Relaxed point defects in V5C2 (C2/c)

Each is one defect in a periodic cell, named by the atoms that it adds and removes. Nearby atoms may have rearranged, and its site needn't be the most stable one. Unless it was free, the lattice is the bulk crystal's, which may come from another functional.

One interstitial Cl atom (C20ClV50), relaxed in r2SCAN with the lattice free:
71
Lattice="-6.3748 2.4682 5.3395 5.6976 7.4427 0.0154 -4.9747 7.4191 -5.3553" pbc="T T T"
V -0.338 12.753 -4.93
V -1.852 10.384 -4.316
V -5.122 7.788 -4.05
V -2.694 7.905 -3.771
V -2.672 12.847 -3.761
C -0.724 8.849 -3.187
C -0.747 13.784 -3.158
V -4.21 10.272 -3.131
V 1.505 12.755 -3.119
V -0.669 7.02 -2.32
C -4.226 8.421 -2.297
V -6.406 9.427 -2.281
V -0.687 11.926 -2.276
C 1.517 10.895 -2.232
C -4.131 13.377 -2.205
V -2.256 4.348 -1.742
V -2.158 9.415 -1.696
V -2.205 14.29 -1.615
V 0.263 4.436 -1.403
V -5.495 6.947 -1.378
V 0.252 9.448 -1.368
V -5.457 11.915 -1.355
V -8.714 9.319 -1.089
V -3.034 11.822 -1.098
V -3.17 6.967 -1.029
V 2.658 9.409 -1.041
V -4.564 4.47 -0.451
Cl -1.167 5.889 -0.453
C -6.762 8.417 -0.489
C 4.595 8.443 -0.464
V -4.585 9.397 -0.476
C -1.04 10.915 -0.503
C -6.76 13.371 -0.482
V 1.255 7.01 -0.429
V -4.519 14.394 -0.425
C -2.79 8.622 -0.007
V -1.067 2.86 0.413
C 1.198 3.873 0.448
C -10.163 8.812 0.442
V -6.734 10.277 0.398
C -4.495 11.276 0.426
V -1.058 12.758 0.394
C -4.58 6.312 0.462
V -0.963 7.968 0.464
C 1.193 8.857 0.477
V -8.237 7.878 1.008
V -2.534 10.325 0.973
V 3.145 7.919 1.068
V -2.678 5.389 1.209
V -5.842 7.795 1.329
V -0.118 10.305 1.341
V -5.795 12.75 1.307
V -0.093 5.31 1.415
V -3.395 2.936 1.62
V -3.386 12.826 1.581
V -3.452 7.83 1.658
C -1.447 3.863 2.221
V -4.937 5.293 2.242
C -7.144 6.318 2.155
V -4.85 10.279 2.217
V 0.839 7.825 2.268
C -1.365 8.859 2.279
C -4.841 3.449 3.142
V -7.124 4.468 3.07
V -1.36 6.985 3.104
C -4.872 8.438 3.14
V -2.887 9.366 3.723
V -2.907 4.376 3.767
V -0.455 9.459 4.035
V -3.708 6.855 4.239
V -5.26 4.485 4.905
